Relaxed surfaces of PtGeSe (Pca21)

Miller indices refer to the conventional cell with roughly a = 6.0 Å, b = 6.1 Å, c = 6.0 Å. A slab's termination, or an adsorbate's site, needn't be the most stable one. Unless it was free, the lattice is the bulk crystal's, which may come from another functional.

A (100) slab (8 Ge, 8 Pt and 8 Se atoms), relaxed in r2SCAN+rVV10:
24
Lattice="6.0038 0 0 0 6.0857 0 0 0 24.6913" pbc="T T F"
Se 5.326 5.316 7.01
Ge 3.896 2.442 7.426
Pt 5.977 1.532 7.865
Pt 3.034 4.575 7.977
Se 2.299 0.82 8.3
Ge 0.685 3.82 8.457
Se 5.278 0.765 10.165
Ge 3.699 3.753 10.2
Pt 5.951 4.475 10.786
Pt 2.939 1.536 10.884
Ge 0.657 2.241 11.53
Se 2.257 5.239 11.511
Ge 3.659 2.241 13.162
Se 5.259 5.239 13.181
Pt 5.941 1.536 13.808
Pt 2.949 4.475 13.905
Se 2.276 0.765 14.526
Ge 0.697 3.753 14.491
Ge 3.687 3.82 16.235
Se 5.301 0.82 16.391
Pt 0.032 4.575 16.715
Pt 2.975 1.532 16.826
Ge 0.894 2.442 17.265
Se 2.324 5.316 17.681

A (100) slab with O added as an adsorbate (8 Ge, 1 O, 8 Pt and 8 Se atoms), relaxed in r2SCAN+rVV10 with the first 16 atoms held:
25
Lattice="6.0038 0 0 0 6.0857 0 0 0 24.6913" pbc="T T F"
Se 5.326 5.316 5.76
Ge 3.896 2.442 6.176
Pt 5.977 1.532 6.615
Pt 3.034 4.575 6.727
Se 2.299 0.82 7.05
Ge 0.685 3.82 7.207
Se 5.278 0.765 8.915
Ge 3.699 3.753 8.95
Pt 5.951 4.475 9.536
Pt 2.939 1.536 9.634
Ge 0.657 2.241 10.28
Se 2.257 5.239 10.261
Ge 3.659 2.241 11.912
Se 5.259 5.239 11.931
Pt 5.941 1.536 12.558
Pt 2.949 4.475 12.655
Ge 0.69 3.75 13.249
Se 2.294 0.769 13.264
Ge 3.614 3.775 14.966
Se 5.266 0.773 15.095
Pt 2.861 1.468 15.517
Pt 5.977 4.524 15.462
Ge 0.761 2.402 16.157
Se 2.258 5.245 16.394
O 1.923 2.091 17.408

A (100) slab with O added as an adsorbate (8 Ge, 1 O, 8 Pt and 8 Se atoms), relaxed in r2SCAN+rVV10 with the first 16 atoms held:
25
Lattice="6.0038 0 0 0 6.0857 0 0 0 24.6913" pbc="T T F"
Se 5.326 5.316 5.76
Ge 3.896 2.442 6.176
Pt 5.977 1.532 6.615
Pt 3.034 4.575 6.727
Se 2.299 0.82 7.05
Ge 0.685 3.82 7.207
Se 5.278 0.765 8.915
Ge 3.699 3.753 8.95
Pt 5.951 4.475 9.536
Pt 2.939 1.536 9.634
Ge 0.657 2.241 10.28
Se 2.257 5.239 10.261
Ge 3.659 2.241 11.912
Se 5.259 5.239 11.931
Pt 5.941 1.536 12.558
Pt 2.949 4.475 12.655
Ge 0.637 3.738 13.184
Se 2.364 0.767 13.363
O 5.551 4.149 14.656
Ge 3.751 3.802 14.905
Se 5.845 1.039 15.399
Pt 3.449 1.544 15.723
Pt 0.95 4.839 15.988
Ge 1.456 2.574 16.344
Se 3.154 5.383 16.749

A (100) slab with S added as an adsorbate (8 Ge, 8 Pt, 1 S and 8 Se atoms), relaxed in r2SCAN+rVV10 with the first 16 atoms held:
25
Lattice="6.0038 0 0 0 6.0857 0 0 0 24.6913" pbc="T T F"
Se 5.326 5.316 5.76
Ge 3.896 2.442 6.176
Pt 5.977 1.532 6.615
Pt 3.034 4.575 6.727
Se 2.299 0.82 7.05
Ge 0.685 3.82 7.207
Se 5.278 0.765 8.915
Ge 3.699 3.753 8.95
Pt 5.951 4.475 9.536
Pt 2.939 1.536 9.634
Ge 0.657 2.241 10.28
Se 2.257 5.239 10.261
Ge 3.659 2.241 11.912
Se 5.259 5.239 11.931
Pt 5.941 1.536 12.558
Pt 2.949 4.475 12.655
Ge 0.692 3.747 13.246
Se 2.292 0.771 13.273
Ge 3.629 3.775 14.964
Se 5.278 0.774 15.08
Pt 2.888 1.47 15.547
Pt 5.991 4.523 15.453
Ge 0.756 2.392 16.157
Se 2.276 5.239 16.39
S 2.131 2.087 17.797

A (100) slab (8 Ge, 8 Pt and 8 Se atoms), relaxed in HSE06+D4 with the first 16 atoms held:
24
Lattice="6.0038 0 0 0 6.0857 0 0 0 24.6913" pbc="T T F"
Se 5.326 5.316 5.76
Ge 3.896 2.442 6.176
Pt 5.977 1.532 6.615
Pt 3.034 4.575 6.727
Se 2.299 0.82 7.05
Ge 0.685 3.82 7.207
Se 5.278 0.765 8.915
Ge 3.699 3.753 8.95
Pt 5.951 4.475 9.536
Pt 2.939 1.536 9.634
Ge 0.657 2.241 10.28
Se 2.257 5.239 10.261
Ge 3.659 2.241 11.912
Se 5.259 5.239 11.931
Pt 5.941 1.536 12.558
Pt 2.949 4.475 12.655
Se 2.271 0.76 13.237
Ge 0.701 3.751 13.191
Ge 3.706 3.795 14.95
Se 5.306 0.802 15.077
Pt 0.05 4.56 15.424
Pt 2.991 1.505 15.535
Ge 0.904 2.402 15.962
Se 2.334 5.303 16.37

A (100) slab with O added as an adsorbate (8 Ge, 1 O, 8 Pt and 8 Se atoms), relaxed in HSE06+D4 with the first 16 atoms held:
25
Lattice="6.0038 0 0 0 6.0857 0 0 0 24.6913" pbc="T T F"
Se 5.326 5.316 5.76
Ge 3.896 2.442 6.176
Pt 5.977 1.532 6.615
Pt 3.034 4.575 6.727
Se 2.299 0.82 7.05
Ge 0.685 3.82 7.207
Se 5.278 0.765 8.915
Ge 3.699 3.753 8.95
Pt 5.951 4.475 9.536
Pt 2.939 1.536 9.634
Ge 0.657 2.241 10.28
Se 2.257 5.239 10.261
Ge 3.659 2.241 11.912
Se 5.259 5.239 11.931
Pt 5.941 1.536 12.558
Pt 2.949 4.475 12.655
Se 2.287 0.765 13.227
Ge 0.694 3.747 13.216
Ge 3.616 3.766 14.935
Se 5.264 0.787 15.038
Pt 5.974 4.54 15.42
Pt 2.857 1.461 15.47
Ge 0.762 2.408 16.083
Se 2.249 5.248 16.32
O 1.91 2.09 17.337

A (100) slab with S added as an adsorbate (8 Ge, 8 Pt, 1 S and 8 Se atoms), relaxed in HSE06+D4 with the first 16 atoms held:
25
Lattice="6.0038 0 0 0 6.0857 0 0 0 24.6913" pbc="T T F"
Se 5.326 5.316 5.76
Ge 3.896 2.442 6.176
Pt 5.977 1.532 6.615
Pt 3.034 4.575 6.727
Se 2.299 0.82 7.05
Ge 0.685 3.82 7.207
Se 5.278 0.765 8.915
Ge 3.699 3.753 8.95
Pt 5.951 4.475 9.536
Pt 2.939 1.536 9.634
Ge 0.657 2.241 10.28
Se 2.257 5.239 10.261
Ge 3.659 2.241 11.912
Se 5.259 5.239 11.931
Pt 5.941 1.536 12.558
Pt 2.949 4.475 12.655
Se 2.282 0.766 13.234
Ge 0.696 3.744 13.215
Ge 3.628 3.77 14.935
Se 5.274 0.789 15.019
Pt 5.986 4.542 15.408
Pt 2.888 1.464 15.491
Ge 0.758 2.4 16.078
Se 2.263 5.25 16.318
S 2.121 2.087 17.717
